Relaxed structures from a DFT study of these cases:
- the reaction O-H* + RuO4 → O-RuO3(OH)* on amorphous SiO2 with 4.1 OH per nm²
- RuO4 adsorbed on amorphous SiO2 with 4.1 OH per nm²

They can include metastable forms and reference structures, such as a clean host or a free molecule. Learned potentials proposed many of the starting structures, and made any amorphous part.

A slab (H12O64RuSi29), relaxed in r2SCAN+rVV10 with the first 34 atoms held:
106
Lattice="12.0481 0 0 -0.1842 12.0409 0 0 0 27.5" pbc="T T F"
H 6.495 8.504 6
H 1.397 2.37 6.221
H 5.891 4.253 6.189
H 11.44 11.547 6.236
O 0.269 11.59 6.618
O 0.771 2.226 6.933
O 8.161 3.645 7.092
H 10.634 4.226 7.212
Si 6.606 3.958 7.436
Si 6.571 8.685 7.449
Si 0.771 0.764 7.654
O 7.192 10.182 7.744
H 2.94 4.14 7.884
Si 9.444 3.98 8.027
O 5.941 2.668 8.148
O 7.549 7.546 8.092
O 5.076 8.57 8.086
O 2.237 0.405 8.21
O 6.488 5.182 8.481
O 9.145 0.083 8.704
O 11.695 0.874 8.784
O 9.067 5.368 8.81
O 3.884 10.753 8.875
O 9.703 2.679 8.951
Si 7.654 6.183 8.968
Si 7.948 10.878 9
Si 3.326 0.06 9.346
Si 10.2 1.178 9.301
Si 4.285 9.267 9.312
O 8.806 9.659 9.647
O 2.968 8.441 9.835
O 6.863 11.426 10.101
O 5.329 9.28 10.562
O 2.308 11.819 10.685
Si 3.018 4.294 9.328
O 3.013 5.89 9.456
O 4.469 1.165 9.661
Si 5.367 2.514 9.669
O 4.386 3.747 9.989
O 1.809 3.586 10.15
O 7.325 6.42 10.536
Si 2.855 7.018 10.569
O 6.531 2.619 10.805
O 10.352 1.095 10.902
Si 9.196 9.475 11.216
O 1.412 6.778 11.276
O 11.728 3.278 11.547
O 10.677 10.009 11.51
O 4.139 7.025 11.572
Si 1.295 3.31 11.661
O 9.007 7.96 11.713
Si 7.106 11.489 11.706
O 9.041 3.179 11.773
Si 10.45 2.363 11.915
Si 4.967 8.396 11.91
O 7.961 0.861 12.045
Si 7.607 2.435 12.01
Si 7.663 7.08 11.966
Si 2.013 0.277 12.141
O 8.176 10.359 12.103
O 1.939 1.914 12.226
O 0.342 11.779 12.394
O 6.412 7.991 12.491
O 1.702 4.566 12.641
Si 1.187 6.119 12.746
O 5.863 11.316 12.727
Si 11.415 10.581 12.828
O 3.973 9.248 12.851
O 7.954 6.043 13.164
O 2.787 11.624 13.254
O 10.725 1.831 13.405
O 11.727 6.133 13.353
O 0.208 9.314 13.381
O 7.121 2.771 13.514
O 1.971 7.181 13.708
O 10.367 11.247 13.897
Si 3.376 10.274 13.951
O 3.921 2.875 14.288
Si 1.17 8.454 14.369
Si 5.955 11.278 14.379
Si 10.292 0.722 14.501
H 8.032 10.447 14.576
Si 8.26 6.431 14.727
O 8.743 0.997 14.841
O 9.721 7.161 14.763
O 6.215 0.735 14.938
Si 7.358 1.877 14.877
Si 11.215 6.587 14.85
O 2.278 9.509 14.874
O 7.132 10.269 14.873
O 4.573 10.679 14.939
H 7.039 8.295 15.15
O 7.126 7.358 15.377
O 0.167 7.744 15.431
O 2.037 1.261 15.49
Ru 2.904 2.707 15.611
O 8.38 5.066 15.605
O 1.813 4.001 15.661
O 11.147 5.298 15.843
H 0.026 0.741 15.864
O 11.131 0.925 15.865
H 9.282 4.89 15.921
H 11.932 4.755 15.967
H 7.499 3.711 16.084
O 7.192 2.788 16.175
O 3.818 2.696 17.014

A slab (H12O64RuSi29), relaxed in r2SCAN+rVV10 with the first 34 atoms held:
106
Lattice="12.0481 0 0 -0.1842 12.0409 0 0 0 27.5" pbc="T T F"
H 6.495 8.504 6
H 1.397 2.37 6.221
H 5.891 4.253 6.189
H 11.44 11.547 6.236
O 0.269 11.59 6.618
O 0.771 2.226 6.933
O 8.161 3.645 7.092
H 10.634 4.226 7.212
Si 6.606 3.958 7.436
Si 6.571 8.685 7.449
Si 0.771 0.764 7.654
O 7.192 10.182 7.744
H 2.94 4.14 7.884
Si 9.444 3.98 8.027
O 5.941 2.668 8.148
O 7.549 7.546 8.092
O 5.076 8.57 8.086
O 2.237 0.405 8.21
O 6.488 5.182 8.481
O 9.145 0.083 8.704
O 11.695 0.874 8.784
O 9.067 5.368 8.81
O 3.884 10.753 8.875
O 9.703 2.679 8.951
Si 7.654 6.183 8.968
Si 7.948 10.878 9
Si 3.326 0.06 9.346
Si 10.2 1.178 9.301
Si 4.285 9.267 9.312
O 8.806 9.659 9.647
O 2.968 8.441 9.835
O 6.863 11.426 10.101
O 5.329 9.28 10.562
O 2.308 11.819 10.685
Si 3.018 4.293 9.328
O 3.01 5.889 9.457
O 4.469 1.165 9.661
Si 5.367 2.514 9.669
O 4.386 3.747 9.989
O 1.81 3.582 10.15
O 7.325 6.419 10.536
Si 2.854 7.018 10.57
O 6.533 2.618 10.804
O 10.353 1.095 10.902
Si 9.196 9.475 11.216
O 1.41 6.78 11.276
O 11.728 3.279 11.547
O 10.677 10.01 11.51
O 4.139 7.024 11.572
Si 1.295 3.309 11.661
O 9.007 7.96 11.713
Si 7.105 11.49 11.706
O 9.041 3.178 11.776
Si 10.451 2.363 11.916
Si 4.967 8.396 11.909
O 7.962 0.86 12.045
Si 7.607 2.434 12.01
Si 7.663 7.079 11.966
Si 2.013 0.276 12.142
O 8.175 10.359 12.104
O 1.938 1.913 12.228
O 0.343 11.776 12.396
O 6.412 7.991 12.49
O 1.703 4.567 12.639
Si 1.186 6.119 12.746
O 5.862 11.317 12.726
Si 11.413 10.581 12.83
O 3.973 9.247 12.852
O 7.954 6.043 13.164
O 2.789 11.623 13.253
O 10.729 1.83 13.405
O 11.726 6.13 13.353
O 0.203 9.313 13.384
O 7.115 2.77 13.512
O 1.97 7.18 13.709
O 10.364 11.248 13.896
Si 3.376 10.272 13.952
O 3.903 2.856 14.319
Si 1.168 8.453 14.37
Si 5.955 11.276 14.378
Si 10.291 0.723 14.501
H 8.028 10.429 14.542
Si 8.258 6.432 14.727
O 8.743 1.006 14.84
O 9.719 7.163 14.762
O 6.216 0.732 14.94
Si 7.355 1.879 14.877
Si 11.212 6.585 14.85
O 2.276 9.508 14.873
O 7.134 10.267 14.867
O 4.573 10.677 14.939
H 7.039 8.299 15.151
O 7.123 7.36 15.374
O 0.166 7.74 15.432
O 2.031 1.214 15.498
Ru 2.862 2.681 15.621
O 1.745 3.952 15.635
O 8.377 5.068 15.606
O 11.138 5.296 15.841
H 0.021 0.72 15.869
O 11.129 0.924 15.866
H 11.914 4.733 15.943
H 9.28 4.891 15.918
H 7.493 3.713 16.084
O 7.185 2.79 16.174
O 3.747 2.703 17.042

A slab (H12O64RuSi29), relaxed in r2SCAN+rVV10 with the first 34 atoms held:
106
Lattice="12.0481 0 0 -0.1842 12.0409 0 0 0 27.5" pbc="T T F"
H 6.495 8.504 6
H 1.397 2.37 6.221
H 5.891 4.253 6.189
H 11.44 11.547 6.236
O 0.269 11.59 6.618
O 0.771 2.226 6.933
O 8.161 3.645 7.092
H 10.634 4.226 7.212
Si 6.606 3.958 7.436
Si 6.571 8.685 7.449
Si 0.771 0.764 7.654
O 7.192 10.182 7.744
H 2.94 4.14 7.884
Si 9.444 3.98 8.027
O 5.941 2.668 8.148
O 7.549 7.546 8.092
O 5.076 8.57 8.086
O 2.237 0.405 8.21
O 6.488 5.182 8.481
O 9.145 0.083 8.704
O 11.695 0.874 8.784
O 9.067 5.368 8.81
O 3.884 10.753 8.875
O 9.703 2.679 8.951
Si 7.654 6.183 8.968
Si 7.948 10.878 9
Si 3.326 0.06 9.346
Si 10.2 1.178 9.301
Si 4.285 9.267 9.312
O 8.806 9.659 9.647
O 2.968 8.441 9.835
O 6.863 11.426 10.101
O 5.329 9.28 10.562
O 2.308 11.819 10.685
Si 3.016 4.294 9.329
O 3.014 5.891 9.45
O 4.471 1.164 9.66
Si 5.367 2.515 9.671
O 4.385 3.747 9.988
O 1.808 3.596 10.157
O 7.323 6.423 10.534
Si 2.854 7.017 10.564
O 6.528 2.621 10.814
O 10.353 1.099 10.903
Si 9.199 9.475 11.213
O 1.409 6.78 11.269
O 10.682 10.01 11.491
O 11.731 3.282 11.555
O 4.137 7.025 11.567
Si 1.3 3.311 11.671
O 9.005 7.963 11.716
Si 7.106 11.487 11.705
O 9.04 3.178 11.784
Si 10.453 2.366 11.917
Si 4.964 8.395 11.909
O 7.961 0.858 12.04
Si 7.606 2.432 12.018
Si 7.662 7.08 11.964
Si 2.019 0.282 12.144
O 8.18 10.359 12.104
O 1.949 1.915 12.217
O 0.349 11.773 12.39
O 6.408 7.985 12.497
O 1.7 4.573 12.648
Si 1.185 6.121 12.738
O 5.866 11.303 12.726
Si 11.423 10.573 12.812
O 3.966 9.245 12.85
O 7.97 6.036 13.152
O 2.792 11.631 13.259
O 10.73 1.827 13.405
O 11.727 6.143 13.353
O 0.2 9.294 13.357
O 7.127 2.75 13.531
O 1.974 7.188 13.698
O 10.363 11.22 13.881
Si 3.376 10.277 13.951
O 4.843 5.453 14.06
Si 1.17 8.461 14.358
Si 5.96 11.25 14.379
Si 10.309 0.699 14.474
H 8.009 10.357 14.461
Si 8.273 6.397 14.717
O 8.755 0.945 14.822
O 9.721 7.15 14.779
O 6.238 0.7 14.948
Si 7.379 1.838 14.881
Si 11.225 6.592 14.853
O 2.257 9.53 14.863
O 7.136 10.224 14.851
O 4.578 10.656 14.941
H 7.004 8.23 15.152
O 7.112 7.293 15.378
O 0.173 7.753 15.43
O 8.401 5.026 15.58
Ru 4.242 5.805 15.592
O 11.273 0.943 15.751
O 2.7 5.131 15.759
O 11.171 5.303 15.85
O 4.142 7.469 15.816
H 9.302 4.851 15.899
H 11.967 4.794 16.02
H 7.52 3.666 16.103
O 7.265 2.729 16.198
H 11.197 0.37 16.515
O 5.25 5.136 16.756

A slab (H12O64RuSi29), relaxed in r2SCAN+rVV10 with the first 34 atoms held:
106
Lattice="12.0481 0 0 -0.1842 12.0409 0 0 0 27.5" pbc="T T F"
H 6.495 8.504 6
H 1.397 2.37 6.221
H 5.891 4.253 6.189
H 11.44 11.547 6.236
O 0.269 11.59 6.618
O 0.771 2.226 6.933
O 8.161 3.645 7.092
H 10.634 4.226 7.212
Si 6.606 3.958 7.436
Si 6.571 8.685 7.449
Si 0.771 0.764 7.654
O 7.192 10.182 7.744
H 2.94 4.14 7.884
Si 9.444 3.98 8.027
O 5.941 2.668 8.148
O 7.549 7.546 8.092
O 5.076 8.57 8.086
O 2.237 0.405 8.21
O 6.488 5.182 8.481
O 9.145 0.083 8.704
O 11.695 0.874 8.784
O 9.067 5.368 8.81
O 3.884 10.753 8.875
O 9.703 2.679 8.951
Si 7.654 6.183 8.968
Si 7.948 10.878 9
Si 3.326 0.06 9.346
Si 10.2 1.178 9.301
Si 4.285 9.267 9.312
O 8.806 9.659 9.647
O 2.968 8.441 9.835
O 6.863 11.426 10.101
O 5.329 9.28 10.562
O 2.308 11.819 10.685
Si 3.017 4.294 9.329
O 3.015 5.891 9.45
O 4.472 1.164 9.66
Si 5.368 2.514 9.671
O 4.385 3.747 9.988
O 1.808 3.597 10.157
O 7.322 6.423 10.534
Si 2.854 7.017 10.564
O 6.529 2.621 10.813
O 10.353 1.098 10.903
Si 9.199 9.475 11.213
O 1.408 6.779 11.267
O 10.682 10.01 11.492
O 11.731 3.281 11.555
O 4.137 7.026 11.568
Si 1.3 3.311 11.671
O 9.005 7.963 11.716
Si 7.105 11.487 11.705
O 9.04 3.177 11.786
Si 10.453 2.365 11.918
Si 4.963 8.396 11.909
O 7.961 0.858 12.041
Si 7.605 2.431 12.018
Si 7.661 7.08 11.964
Si 2.019 0.282 12.144
O 8.179 10.359 12.104
O 1.949 1.915 12.217
O 0.348 11.774 12.39
O 6.408 7.985 12.497
O 1.7 4.573 12.648
Si 1.183 6.121 12.737
O 5.865 11.304 12.726
O 3.965 9.245 12.85
Si 11.422 10.575 12.812
O 7.969 6.036 13.151
O 2.792 11.631 13.259
O 10.732 1.826 13.406
O 11.725 6.144 13.351
O 0.197 9.295 13.359
O 7.124 2.75 13.53
O 1.972 7.189 13.695
O 10.361 11.223 13.879
Si 3.375 10.277 13.951
O 4.851 5.435 14.066
Si 1.168 8.462 14.358
Si 5.958 11.25 14.379
Si 10.305 0.701 14.476
H 8.006 10.355 14.455
Si 8.273 6.395 14.716
O 8.751 0.946 14.823
O 9.721 7.148 14.779
O 6.234 0.701 14.948
Si 7.375 1.839 14.881
Si 11.224 6.59 14.852
O 2.256 9.529 14.863
O 7.136 10.226 14.851
O 4.577 10.655 14.941
H 7.001 8.226 15.152
O 7.112 7.29 15.379
O 0.173 7.751 15.429
O 8.401 5.024 15.579
Ru 4.242 5.804 15.591
O 11.264 0.943 15.757
O 2.697 5.136 15.757
O 11.172 5.301 15.847
O 4.145 7.47 15.799
H 9.302 4.848 15.897
H 11.971 4.795 16.019
H 7.519 3.667 16.101
O 7.262 2.731 16.198
H 11.101 0.45 16.563
O 5.24 5.143 16.768

A slab (H12O64RuSi29), relaxed in r2SCAN+rVV10 with the first 34 atoms held:
106
Lattice="12.0481 0 0 -0.1842 12.0409 0 0 0 27.5" pbc="T T F"
H 6.495 8.504 6
H 1.397 2.37 6.221
H 5.891 4.253 6.189
H 11.44 11.547 6.236
O 0.269 11.59 6.618
O 0.771 2.226 6.933
O 8.161 3.645 7.092
H 10.634 4.226 7.212
Si 6.606 3.958 7.436
Si 6.571 8.685 7.449
Si 0.771 0.764 7.654
O 7.192 10.182 7.744
H 2.94 4.14 7.884
Si 9.444 3.98 8.027
O 5.941 2.668 8.148
O 7.549 7.546 8.092
O 5.076 8.57 8.086
O 2.237 0.405 8.21
O 6.488 5.182 8.481
O 9.145 0.083 8.704
O 11.695 0.874 8.784
O 9.067 5.368 8.81
O 3.884 10.753 8.875
O 9.703 2.679 8.951
Si 7.654 6.183 8.968
Si 7.948 10.878 9
Si 3.326 0.06 9.346
Si 10.2 1.178 9.301
Si 4.285 9.267 9.312
O 8.806 9.659 9.647
O 2.968 8.441 9.835
O 6.863 11.426 10.101
O 5.329 9.28 10.562
O 2.308 11.819 10.685
Si 3.018 4.294 9.327
O 3.019 5.891 9.447
O 4.471 1.164 9.66
Si 5.366 2.514 9.67
O 4.384 3.745 9.991
O 1.806 3.593 10.147
O 7.322 6.42 10.535
Si 2.854 7.016 10.562
O 6.53 2.62 10.808
O 10.352 1.102 10.903
Si 9.196 9.472 11.215
O 1.406 6.774 11.258
O 11.729 3.288 11.549
O 10.679 10.001 11.503
O 4.137 7.023 11.566
Si 1.298 3.309 11.661
O 9 7.959 11.718
Si 7.104 11.489 11.705
O 9.038 3.18 11.784
Si 10.453 2.37 11.915
Si 4.961 8.395 11.909
O 7.962 0.859 12.043
Si 7.605 2.432 12.013
Si 7.656 7.078 11.967
Si 2.012 0.28 12.143
O 8.176 10.359 12.104
O 1.945 1.915 12.211
O 0.336 11.783 12.378
O 6.406 7.988 12.495
O 1.713 4.572 12.634
Si 1.183 6.122 12.73
O 5.861 11.312 12.722
O 3.964 9.25 12.845
Si 11.419 10.581 12.817
O 7.95 6.036 13.161
O 11.724 6.134 13.338
O 2.769 11.62 13.266
O 10.735 1.837 13.404
O 0.212 9.318 13.374
O 7.112 2.757 13.52
O 1.968 7.189 13.686
O 10.355 11.234 13.88
Si 3.372 10.272 13.952
O 4.443 5.486 14.211
Si 1.171 8.455 14.36
H 8.005 10.358 14.438
Si 5.957 11.256 14.374
Si 10.307 0.714 14.475
O 3.856 2.833 14.613
Si 8.262 6.41 14.725
O 8.755 0.976 14.826
Si 11.221 6.579 14.84
O 9.721 7.144 14.763
O 7.139 10.238 14.844
O 6.237 0.704 14.949
Si 7.368 1.85 14.875
O 2.281 9.498 14.879
O 4.577 10.659 14.937
H 7.014 8.253 15.149
Ru 3.768 4.375 15.276
O 7.128 7.323 15.394
O 0.167 7.742 15.42
O 2.149 4.778 15.582
O 8.395 5.039 15.594
O 11.271 0.952 15.752
O 11.168 5.287 15.83
H 9.302 4.863 15.897
H -0.07 4.788 15.978
H 7.53 3.683 16.087
O 7.225 2.758 16.179
H 11.185 0.383 16.518
O 4.622 4.411 16.719

A slab (H12O64RuSi29), relaxed in r2SCAN+rVV10 with the first 34 atoms held:
106
Lattice="12.0481 0 0 -0.1842 12.0409 0 0 0 27.5" pbc="T T F"
H 6.495 8.504 6
H 1.397 2.37 6.221
H 5.891 4.253 6.189
H 11.44 11.547 6.236
O 0.269 11.59 6.618
O 0.771 2.226 6.933
O 8.161 3.645 7.092
H 10.634 4.226 7.212
Si 6.606 3.958 7.436
Si 6.571 8.685 7.449
Si 0.771 0.764 7.654
O 7.192 10.182 7.744
H 2.94 4.14 7.884
Si 9.444 3.98 8.027
O 5.941 2.668 8.148
O 7.549 7.546 8.092
O 5.076 8.57 8.086
O 2.237 0.405 8.21
O 6.488 5.182 8.481
O 9.145 0.083 8.704
O 11.695 0.874 8.784
O 9.067 5.368 8.81
O 3.884 10.753 8.875
O 9.703 2.679 8.951
Si 7.654 6.183 8.968
Si 7.948 10.878 9
Si 3.326 0.06 9.346
Si 10.2 1.178 9.301
Si 4.285 9.267 9.312
O 8.806 9.659 9.647
O 2.968 8.441 9.835
O 6.863 11.426 10.101
O 5.329 9.28 10.562
O 2.308 11.819 10.685
Si 3.015 4.294 9.33
O 3.013 5.891 9.457
O 4.471 1.165 9.661
Si 5.367 2.515 9.67
O 4.384 3.747 9.988
O 1.807 3.594 10.158
O 7.318 6.418 10.537
Si 2.854 7.019 10.57
O 6.53 2.627 10.81
O 10.357 1.097 10.903
Si 9.198 9.469 11.213
O 1.413 6.782 11.281
O 10.691 9.978 11.486
O 11.734 3.277 11.563
O 4.137 7.028 11.576
Si 1.302 3.308 11.673
O 8.997 7.956 11.714
Si 7.112 11.49 11.705
O 9.048 3.183 11.772
Si 10.455 2.362 11.919
Si 4.958 8.404 11.91
O 7.969 0.864 12.027
Si 7.614 2.436 12.006
Si 7.649 7.085 11.966
Si 2.01 0.279 12.141
O 8.184 10.362 12.099
O 1.95 1.912 12.219
O 0.336 11.775 12.364
O 6.404 8.003 12.494
O 1.705 4.567 12.651
Si 1.193 6.116 12.748
O 5.869 11.328 12.729
O 3.962 9.258 12.847
Si 11.432 10.56 12.796
O 7.922 6.059 13.18
O 2.764 11.624 13.269
O 10.717 1.827 13.413
O 11.731 6.127 13.356
O 0.238 9.304 13.353
O 7.146 2.759 13.521
O 1.975 7.169 13.721
O 10.365 11.208 13.851
Si 3.37 10.278 13.956
Si 1.179 8.452 14.366
Si 5.95 11.292 14.381
Si 10.304 0.674 14.462
H 8.037 10.5 14.646
Si 8.244 6.485 14.728
O 9.719 7.189 14.726
O 8.741 0.9 14.795
Si 11.205 6.603 14.838
Si 7.4 1.847 14.87
O 2.283 9.5 14.885
O 7.126 10.276 14.871
O 4.574 10.678 14.935
O 6.223 0.743 14.952
H 7.021 8.378 15.052
O 7.16 7.474 15.377
O 0.157 7.758 15.425
O 8.33 5.152 15.656
O 11.25 0.898 15.756
O 11.103 5.328 15.849
H 11.834 4.717 15.958
H 9.226 4.985 15.994
H 7.56 3.704 16.056
O 7.364 2.755 16.179
H 11.223 0.229 16.443
O 9.613 10.073 16.506
O 9.437 7.572 17.666
Ru 9.005 9.191 17.816
O 7.335 9.337 17.868
O 9.657 9.808 19.237

A slab (H12O60Si29), relaxed in r2SCAN+rVV10 with the first 34 atoms held:
101
Lattice="12.0481 0 0 -0.1842 12.0409 0 0 0 27.5" pbc="T T F"
H 6.495 8.504 6
H 1.397 2.37 6.221
H 5.891 4.253 6.189
H 11.44 11.547 6.236
O 0.269 11.59 6.618
O 0.771 2.226 6.933
O 8.161 3.645 7.092
H 10.634 4.226 7.212
Si 6.606 3.958 7.436
Si 6.571 8.685 7.449
Si 0.771 0.764 7.654
O 7.192 10.182 7.744
H 2.94 4.14 7.884
Si 9.444 3.98 8.027
O 5.941 2.668 8.148
O 7.549 7.546 8.092
O 5.076 8.57 8.086
O 2.237 0.405 8.21
O 6.488 5.182 8.481
O 9.145 0.083 8.704
O 11.695 0.874 8.784
O 9.067 5.368 8.81
O 3.884 10.753 8.875
O 9.703 2.679 8.951
Si 7.654 6.183 8.968
Si 7.948 10.878 9
Si 3.326 0.06 9.346
Si 10.2 1.178 9.301
Si 4.285 9.267 9.312
O 8.806 9.659 9.647
O 2.968 8.441 9.835
O 6.863 11.426 10.101
O 5.329 9.28 10.562
O 2.308 11.819 10.685
Si 3.023 4.287 9.323
O 3.025 5.883 9.444
O 4.471 1.163 9.661
Si 5.363 2.513 9.663
O 4.391 3.748 9.991
O 1.82 3.553 10.127
O 7.339 6.413 10.54
Si 2.858 7.013 10.553
O 6.536 2.62 10.789
O 10.35 1.098 10.903
O 1.402 6.772 11.229
Si 9.172 9.486 11.224
O 11.756 3.269 11.537
O 10.641 10.044 11.522
Si 1.326 3.286 11.649
O 4.131 7.022 11.569
O 9.053 3.2 11.718
O 9.017 7.967 11.698
Si 7.085 11.507 11.707
Si 10.459 2.384 11.892
Si 4.98 8.38 11.913
Si 7.628 2.456 11.97
Si 7.698 7.061 11.977
Si 1.989 0.259 12.139
O 7.958 0.876 12.057
O 8.127 10.353 12.11
O 1.961 1.894 12.22
O 0.301 11.798 12.374
O 6.415 7.94 12.499
O 1.759 4.556 12.591
Si 1.176 6.082 12.68
O 5.822 11.388 12.716
Si 11.384 10.603 12.839
O 4.015 9.229 12.892
O 8.062 6.02 13.147
O 11.71 6.03 13.259
O 2.711 11.556 13.258
O 10.677 1.881 13.401
O 0.16 9.335 13.405
O 7.161 2.835 13.479
O 1.909 7.151 13.678
O 10.333 11.276 13.903
Si 3.332 10.229 13.969
Si 1.082 8.402 14.358
Si 5.876 11.371 14.368
Si 10.297 0.748 14.483
H 7.961 10.531 14.541
Si 8.347 6.446 14.716
Si 7.382 1.915 14.805
O 6.178 0.846 14.916
O 8.74 1.024 14.863
Si 11.428 6.188 14.879
O 8.335 8.052 14.866
H 7.524 8.57 14.942
O 2.243 9.417 14.872
O 7.073 10.42 14.903
O 4.507 10.752 14.94
O 9.863 6.015 15.108
O 0.045 7.629 15.355
O 0.098 4.982 15.705
O 7.276 5.761 15.695
O 11.255 0.879 15.778
H 7.234 4.795 15.766
O 7.334 2.991 16.025
H 0.978 5.152 16.047
H 11.447 1.763 16.097
H 7.402 2.672 16.926
